Relaxed structures from a DFT study of Ga on Si's site at the 30° Shockley partial in Si (Fd-3m)

They can include metastable forms and reference structures, such as a clean host or a free molecule. Learned potentials proposed many of the starting structures, and made any amorphous part.

The defect in the dipole's cell (GaSi575, charge +1), relaxed in r2SCAN:
576
Lattice="20.5541 -18.8822 0.9265 19.5229 18.8822 -0.7957 0 0 15.3992" pbc="T T T"
Si 11.99 9.031 -0.322
Si 27.568 9.823 -0.261
Si 16.498 5.889 -0.152
Si 25.385 6.668 -0.171
Si 25.362 9.018 -0.183
Si 14.23 9.812 -0.206
Si 14.252 12.182 -0.189
Si 16.55 3.531 -0.084
Si 23.229 3.528 -0.067
Si 23.173 5.881 -0.123
Si 18.724 6.667 -0.124
Si 18.704 9.026 -0.142
Si 20.928 9.806 -0.136
Si 20.936 12.165 -0.11
Si 23.156 12.949 -0.135
Si 16.493 12.96 -0.126
Si 16.551 15.324 -0.053
Si 23.192 15.306 -0.069
Si 21.02 2.74 -0.044
Si 18.795 16.109 -0.028
Si 12.378 -0.411 0.142
Si 18.914 -0.398 0.084
Si 14.55 0.389 0.069
Si 21.12 0.385 0.065
Si 12.422 -2.779 0.267
Si 25.76 -2.749 0.255
Si 28.077 -6.674 0.401
Si 10.288 -6.036 0.438
Si 10.283 -3.727 0.437
Si 30.314 -3.476 0.438
Si 30.305 -5.855 0.499
Si 8.047 -6.727 0.556
Si 5.876 -2.772 0.669
Si 32.564 -2.75 0.775
Si 5.953 -0.392 0.845
Si 3.788 0.412 0.936
Si 39.547 -0.405 1.06
Si 37.352 0.398 1.115
Si 4.065 2.765 1.161
Si 6.333 3.532 1.241
Ga 32.795 -0.395 1.255
Si 6.377 5.896 1.318
Si 33.118 3.59 1.443
Si 33.137 5.933 1.492
Si 8.626 6.649 1.518
Si 28.704 6.714 1.618
Si 28.688 9.053 1.636
Si 10.874 9.841 1.577
Si 9.185 -0.624 1.717
Si 10.949 2.695 1.68
Si 30.906 2.853 1.677
Si 13.135 5.881 1.679
Si 26.507 5.892 1.743
Si 15.354 9.032 1.732
Si 13.173 3.517 1.762
Si 26.553 3.539 1.797
Si 19.842 5.881 1.811
Si 15.366 6.668 1.757
Si 22.06 6.662 1.802
Si 22.037 9.017 1.786
Si 17.586 9.812 1.778
Si 24.253 9.798 1.751
Si 24.252 12.148 1.773
Si 17.601 12.175 1.803
Si 19.831 12.955 1.821
Si 24.48 0.387 1.946
Si 17.679 2.744 1.864
Si 24.352 2.742 1.858
Si 19.898 3.525 1.87
Si 19.883 15.314 1.893
Si 22.109 16.107 1.877
Si 15.596 -0.4 2.043
Si 22.273 -0.401 1.981
Si 28.817 -0.377 1.967
Si 11.245 0.369 2.038
Si 17.802 0.39 2.006
Si 17.964 -16.114 2.099
Si 20.188 -15.319 2.075
Si 20.178 -3.536 2.114
Si 15.725 -2.755 2.13
Si 22.396 -2.755 2.12
Si 20.243 -12.961 2.154
Si 15.822 -12.161 2.209
Si 22.472 -12.178 2.168
Si 15.824 -9.81 2.235
Si 22.488 -9.818 2.198
Si 18.04 -9.027 2.195
Si 24.72 -9.041 2.244
Si 18.016 -6.673 2.182
Si 24.708 -6.679 2.224
Si 13.571 -5.907 2.246
Si 20.234 -5.891 2.171
Si 13.526 -3.553 2.194
Si 26.902 -3.53 2.221
Si 26.937 -5.893 2.3
Si 9.169 -2.884 2.328
Si 29.123 -2.707 2.295
Si 30.868 0.602 2.328
Si 29.199 -9.851 2.401
Si 11.389 -9.068 2.353
Si 11.375 -6.729 2.374
Si 31.445 -6.658 2.457
Si 6.941 -5.957 2.499
Si 6.96 -3.618 2.544
Si 33.691 -5.896 2.65
Si 33.725 -3.524 2.706
Si 7.256 0.367 2.695
Si 35.993 -2.763 2.799
Si 2.717 -0.406 2.852
Si 0.525 0.401 2.904
Si 36.263 -0.409 3.03
Si 7.477 2.707 3.149
Si 34.104 0.424 3.152
Si 34.209 2.779 3.342
Si 32.03 6.713 3.432
Si 9.748 3.434 3.536
Si 9.752 5.825 3.476
Si 11.99 9.031 3.529
Si 29.796 3.716 3.56
Si 29.789 6.025 3.556
Si 11.987 6.649 3.577
Si 14.227 9.815 3.644
Si 27.582 9.809 3.588
Si 14.317 2.736 3.728
Si 27.657 2.764 3.724
Si 16.493 5.885 3.698
Si 23.183 5.881 3.725
Si 18.72 6.666 3.726
Si 25.395 6.672 3.675
Si 18.703 9.025 3.706
Si 25.368 9.022 3.665
Si 20.928 9.807 3.712
Si 14.245 12.187 3.663
Si 20.942 12.167 3.736
Si 16.486 12.959 3.728
Si 23.165 12.951 3.712
Si 21.027 2.741 3.804
Si 16.543 3.525 3.768
Si 23.237 3.526 3.78
Si 16.538 15.322 3.802
Si 23.214 15.31 3.775
Si 18.78 16.108 3.828
Si 18.956 -0.396 3.921
Si 25.513 -0.402 3.925
Si 21.161 0.387 3.903
Si 27.683 0.396 3.86
Si 21.277 -16.114 3.995
Si 16.887 -15.302 4.045
Si 23.518 -15.32 4.018
Si 19.057 -2.751 4.029
Si 12.226 -0.429 4.048
Si 14.439 0.385 3.95
Si 23.578 -12.961 4.096
Si 16.926 -12.95 4.119
Si 19.142 -12.167 4.087
Si 19.15 -9.811 4.117
Si 21.372 -9.032 4.12
Si 21.351 -6.675 4.105
Si 16.903 -5.893 4.108
Si 23.576 -5.898 4.133
Si 16.848 -3.54 4.054
Si 23.523 -3.542 4.068
Si 12.415 -2.775 4.125
Si 25.743 -2.749 4.108
Si 25.82 -12.186 4.16
Si 25.844 -9.818 4.182
Si 14.714 -9.031 4.168
Si 14.693 -6.681 4.159
Si 12.51 -9.837 4.25
Si 28.084 -9.038 4.299
Si 28.092 -6.658 4.25
Si 10.245 -5.916 4.294
Si 30.329 -5.835 4.346
Si 10.224 -3.555 4.3
Si 30.342 -3.446 4.281
Si 8.045 -6.726 4.407
Si 5.917 -2.792 4.51
Si 32.626 -2.72 4.639
Si 6.133 -0.43 4.631
Si 3.925 0.393 4.738
Si 30.918 0.619 4.761
Si 39.489 -0.407 4.945
Si 32.982 -0.392 5.036
Si 37.292 0.4 5.012
Si 4.085 2.756 5
Si 6.347 3.522 5.074
Si 6.386 5.89 5.159
Si 33.131 3.625 5.271
Si 33.14 5.958 5.341
Si 30.931 2.872 5.399
Si 8.631 6.647 5.363
Si 10.873 9.844 5.427
Si 10.922 2.68 5.544
Si 13.126 5.869 5.532
Si 28.697 6.722 5.517
Si 28.687 9.059 5.511
Si 13.158 3.501 5.616
Si 26.544 3.545 5.647
Si 26.5 5.898 5.601
Si 15.359 6.661 5.606
Si 22.062 6.662 5.648
Si 15.352 9.026 5.579
Si 22.036 9.016 5.633
Si 17.586 9.806 5.626
Si 24.252 9.796 5.6
Si 24.248 12.145 5.626
Si 17.605 12.168 5.648
Si 28.974 -0.358 5.715
Si 17.685 2.745 5.71
Si 24.346 2.743 5.717
Si 19.901 3.527 5.717
Si 19.844 5.882 5.657
Si 19.836 12.953 5.666
Si 19.893 15.312 5.734
Si 22.121 16.108 5.716
Si 15.632 -0.4 5.848
Si 17.828 0.391 5.827
Si 24.437 0.389 5.845
Si 20.182 -15.317 5.932
Si 22.242 -0.403 5.863
Si 17.956 -16.115 5.96
Si 20.239 -12.959 6.007
Si 22.468 -12.172 6.021
Si 22.489 -9.813 6.048
Si 18.041 -9.024 6.047
Si 18.015 -6.671 6.037
Si 20.231 -5.891 6.024
Si 13.533 -3.556 6.042
Si 20.175 -3.536 5.968
Si 15.731 -2.755 5.971
Si 22.391 -2.755 5.975
Si 11.09 0.349 5.988
Si 15.828 -12.152 6.056
Si 15.825 -9.804 6.086
Si 24.722 -9.033 6.096
Si 24.715 -6.67 6.072
Si 13.576 -5.91 6.088
Si 26.949 -5.879 6.147
Si 26.917 -3.512 6.065
Si 29.152 -2.691 6.134
Si 29.201 -9.852 6.249
Si 11.388 -9.069 6.179
Si 11.378 -6.732 6.175
Si 31.443 -6.654 6.311
Si 9.143 -2.874 6.305
Si 6.935 -5.96 6.354
Si 6.942 -3.622 6.423
Si 33.688 -5.894 6.509
Si 33.724 -3.523 6.587
Si 2.78 -0.405 6.647
Si 7.093 0.396 6.645
Si 35.987 -2.762 6.663
Si 0.585 0.402 6.712
Si 36.151 -0.399 6.925
Si 9.142 -0.622 6.959
Si 33.94 0.42 7.048
Si 7.449 2.725 7.018
Si 34.159 2.781 7.178
Si 9.745 5.831 7.33
Si 32.029 6.721 7.285
Si 9.733 3.443 7.392
Si 29.851 3.552 7.398
Si 29.83 5.911 7.401
Si 11.983 6.65 7.427
Si 11.991 9.03 7.377
Si 27.567 9.824 7.44
Si 16.499 5.888 7.545
Si 25.384 6.669 7.53
Si 25.362 9.019 7.517
Si 14.23 9.811 7.491
Si 14.255 12.18 7.508
Si 14.33 2.736 7.574
Si 27.662 2.765 7.567
Si 16.551 3.53 7.615
Si 23.229 3.529 7.633
Si 23.173 5.882 7.578
Si 18.724 6.667 7.575
Si 18.704 9.026 7.556
Si 20.929 9.806 7.562
Si 20.937 12.164 7.587
Si 23.157 12.949 7.563
Si 16.497 12.954 7.573
Si 16.557 15.315 7.646
Si 23.194 15.306 7.629
Si 25.631 -0.397 7.742
Si 27.842 0.418 7.65
Si 21.019 2.741 7.656
Si 18.8 16.107 7.671
Si 21.292 -16.114 7.839
Si 12.379 -0.411 7.841
Si 18.913 -0.397 7.785
Si 14.551 0.389 7.769
Si 21.117 0.386 7.768
Si 16.86 -15.317 7.9
Si 23.531 -15.322 7.857
Si 23.584 -12.962 7.94
Si 19.133 -12.174 7.939
Si 16.84 -3.536 7.907
Si 23.532 -3.536 7.915
Si 19.049 -2.751 7.881
Si 16.912 -12.959 7.969
Si 25.826 -12.192 8.004
Si 19.148 -9.815 7.967
Si 25.847 -9.823 8.029
Si 14.708 -9.032 8.02
Si 21.372 -9.032 7.97
Si 14.683 -6.682 8.012
Si 21.356 -6.674 7.954
Si 16.893 -5.891 7.96
Si 23.582 -5.894 7.981
Si 12.422 -2.779 7.967
Si 25.759 -2.747 7.954
Si 12.494 -9.816 8.104
Si 28.084 -9.04 8.147
Si 28.088 -6.659 8.101
Si 10.288 -6.036 8.138
Si 10.283 -3.727 8.136
Si 30.326 -3.444 8.141
Si 30.323 -5.835 8.2
Si 8.047 -6.726 8.256
Si 5.878 -2.773 8.367
Si 32.598 -2.716 8.517
Si 5.956 -0.392 8.54
Si 3.791 0.412 8.632
Si 39.558 -0.408 8.756
Si 37.367 0.397 8.809
Si 4.067 2.765 8.86
Si 6.334 3.532 8.939
Si 32.817 -0.378 8.979
Si 6.378 5.896 9.017
Si 33.117 3.607 9.143
Si 33.136 5.946 9.19
Si 8.627 6.649 9.217
Si 28.701 6.719 9.321
Si 28.688 9.057 9.339
Si 10.875 9.841 9.275
Si 9.185 -0.624 9.415
Si 10.949 2.694 9.379
Si 30.909 2.871 9.365
Si 13.135 5.88 9.377
Si 26.506 5.895 9.444
Si 15.356 9.028 9.428
Si 13.173 3.516 9.461
Si 26.552 3.542 9.498
Si 19.841 5.882 9.511
Si 15.367 6.665 9.454
Si 22.06 6.663 9.502
Si 22.036 9.018 9.486
Si 17.587 9.809 9.477
Si 24.252 9.799 9.451
Si 24.252 12.149 9.472
Si 17.604 12.171 9.503
Si 19.834 12.953 9.52
Si 24.479 0.389 9.649
Si 17.679 2.745 9.564
Si 24.352 2.743 9.559
Si 19.898 3.526 9.57
Si 19.887 15.311 9.592
Si 22.113 16.106 9.576
Si 15.595 -0.399 9.744
Si 22.273 -0.401 9.683
Si 28.831 -0.378 9.654
Si 11.245 0.368 9.738
Si 17.801 0.391 9.707
Si 17.968 -16.117 9.797
Si 20.191 -15.318 9.775
Si 20.179 -3.535 9.814
Si 15.725 -2.754 9.83
Si 22.396 -2.754 9.82
Si 20.243 -12.961 9.853
Si 15.824 -12.158 9.909
Si 22.472 -12.178 9.867
Si 15.824 -9.808 9.934
Si 22.489 -9.818 9.897
Si 18.039 -9.027 9.895
Si 24.721 -9.039 9.943
Si 18.017 -6.672 9.881
Si 24.71 -6.677 9.922
Si 13.571 -5.906 9.946
Si 20.234 -5.891 9.871
Si 13.527 -3.552 9.894
Si 26.903 -3.527 9.919
Si 26.941 -5.89 10
Si 9.17 -2.884 10.027
Si 29.127 -2.706 10
Si 30.893 0.611 9.975
Si 29.201 -9.851 10.1
Si 11.388 -9.064 10.056
Si 11.375 -6.726 10.075
Si 31.449 -6.658 10.158
Si 6.941 -5.956 10.2
Si 6.96 -3.617 10.244
Si 33.698 -5.906 10.35
Si 33.745 -3.54 10.426
Si 7.255 0.367 10.394
Si 36.013 -2.774 10.503
Si 2.727 -0.407 10.548
Si 0.539 0.4 10.598
Si 36.296 -0.419 10.724
Si 34.128 0.378 10.818
Si 7.477 2.706 10.848
Si 34.203 2.757 11.017
Si 32.03 6.714 11.134
Si 9.748 3.433 11.235
Si 9.752 5.824 11.175
Si 11.99 9.029 11.228
Si 29.799 3.711 11.26
Si 29.791 6.021 11.256
Si 11.987 6.648 11.275
Si 14.23 9.807 11.34
Si 27.582 9.811 11.29
Si 14.317 2.737 11.428
Si 27.658 2.765 11.425
Si 16.493 5.886 11.398
Si 23.183 5.882 11.425
Si 18.719 6.666 11.427
Si 25.394 6.673 11.377
Si 18.703 9.025 11.407
Si 25.367 9.024 11.366
Si 20.928 9.807 11.412
Si 14.252 12.174 11.359
Si 20.942 12.166 11.437
Si 16.491 12.954 11.429
Si 23.165 12.951 11.412
Si 21.028 2.742 11.504
Si 16.543 3.526 11.468
Si 23.237 3.527 11.481
Si 16.546 15.316 11.509
Si 23.215 15.31 11.475
Si 18.787 16.106 11.528
Si 18.955 -0.395 11.622
Si 25.53 -0.4 11.621
Si 21.161 0.388 11.604
Si 27.705 0.398 11.556
Si 21.281 -16.115 11.694
Si 16.885 -15.317 11.744
Si 23.521 -15.32 11.717
Si 19.057 -2.751 11.729
Si 12.225 -0.428 11.748
Si 14.438 0.386 11.65
Si 16.921 -12.96 11.816
Si 23.579 -12.961 11.795
Si 19.139 -12.173 11.786
Si 19.147 -9.815 11.816
Si 21.371 -9.034 11.819
Si 21.351 -6.676 11.804
Si 16.904 -5.893 11.808
Si 23.577 -5.899 11.832
Si 16.849 -3.539 11.754
Si 23.525 -3.542 11.767
Si 12.415 -2.774 11.825
Si 25.746 -2.749 11.808
Si 25.82 -12.186 11.859
Si 25.845 -9.819 11.881
Si 14.715 -9.03 11.869
Si 14.694 -6.68 11.859
Si 28.093 -6.66 11.95
Si 12.51 -9.835 11.952
Si 28.085 -9.039 11.998
Si 10.244 -5.915 11.996
Si 30.331 -5.84 12.046
Si 10.224 -3.554 12
Si 30.347 -3.451 11.985
Si 8.044 -6.725 12.109
Si 5.918 -2.791 12.21
Si 32.633 -2.733 12.345
Si 6.134 -0.429 12.332
Si 3.926 0.393 12.44
Si 30.948 0.601 12.434
Si 39.51 -0.409 12.638
Si 33.013 -0.407 12.72
Si 37.323 0.395 12.703
Si 4.085 2.756 12.7
Si 6.347 3.521 12.773
Si 6.385 5.888 12.858
Si 33.139 3.603 12.963
Si 33.144 5.943 13.036
Si 30.939 2.853 13.092
Si 8.63 6.645 13.061
Si 10.872 9.839 13.125
Si 10.921 2.681 13.244
Si 13.125 5.87 13.232
Si 28.701 6.718 13.218
Si 28.688 9.055 13.21
Si 13.158 3.502 13.316
Si 26.547 3.544 13.349
Si 26.502 5.897 13.3
Si 15.359 6.661 13.307
Si 22.062 6.663 13.348
Si 15.353 9.027 13.28
Si 22.036 9.017 13.334
Si 17.586 9.807 13.328
Si 24.252 9.796 13.3
Si 24.248 12.146 13.327
Si 28.996 -0.364 13.409
Si 17.684 2.746 13.41
Si 24.348 2.743 13.416
Si 19.901 3.527 13.417
Si 19.844 5.883 13.357
Si 17.606 12.169 13.352
Si 19.837 12.953 13.368
Si 19.894 15.312 13.437
Si 22.121 16.108 13.417
Si 15.631 -0.4 13.548
Si 17.828 0.392 13.527
Si 24.447 0.389 13.541
Si 20.185 -15.317 13.631
Si 22.249 -0.403 13.559
Si 17.961 -16.118 13.656
Si 20.24 -12.959 13.705
Si 22.468 -12.173 13.72
Si 22.489 -9.813 13.747
Si 18.041 -9.027 13.746
Si 18.015 -6.673 13.736
Si 20.232 -5.892 13.724
Si 13.533 -3.556 13.742
Si 20.176 -3.536 13.667
Si 15.731 -2.755 13.671
Si 22.393 -2.756 13.673
Si 11.089 0.349 13.688
Si 15.828 -12.158 13.754
Si 15.825 -9.807 13.785
Si 24.722 -9.035 13.794
Si 24.715 -6.671 13.77
Si 13.576 -5.91 13.788
Si 26.948 -5.883 13.846
Si 26.917 -3.515 13.764
Si 29.153 -2.7 13.835
Si 29.2 -9.855 13.948
Si 11.389 -9.07 13.88
Si 11.378 -6.732 13.875
Si 31.441 -6.661 14.012
Si 9.143 -2.873 14.006
Si 6.935 -5.958 14.055
Si 6.941 -3.621 14.123
Si 33.691 -5.913 14.198
Si 33.724 -3.552 14.29
Si 7.092 0.396 14.347
Si 35.982 -2.762 14.359
Si 2.78 -0.405 14.351
Si 0.585 0.399 14.415
Si 36.172 -0.395 14.602
Si 9.141 -0.62 14.66
Si 33.977 0.412 14.723
Si 7.448 2.725 14.719
Si 34.173 2.771 14.876
Si 9.745 5.831 15.029
Si 32.034 6.709 14.982
Si 9.732 3.443 15.092
Si 29.86 3.535 15.1
Si 29.835 5.897 15.098
Si 11.983 6.65 15.127
Si 27.855 0.415 15.349
Si 14.33 2.737 15.274
Si 27.666 2.76 15.266
Si 25.64 -0.398 15.438
Si 21.291 -16.115 15.538
Si 16.862 -15.315 15.595
Si 23.529 -15.324 15.557
Si 23.582 -12.965 15.639
Si 19.136 -12.172 15.638
Si 16.84 -3.537 15.606
Si 23.533 -3.535 15.615
Si 19.049 -2.752 15.58
Si 16.916 -12.957 15.67
Si 25.823 -12.196 15.704
Si 19.15 -9.814 15.667
Si 25.842 -9.829 15.729
Si 14.708 -9.036 15.719
Si 21.373 -9.032 15.67
Si 14.683 -6.684 15.711
Si 21.357 -6.673 15.654
Si 16.894 -5.893 15.659
Si 23.583 -5.894 15.681
Si 12.496 -9.825 15.801
Si 28.078 -9.05 15.846
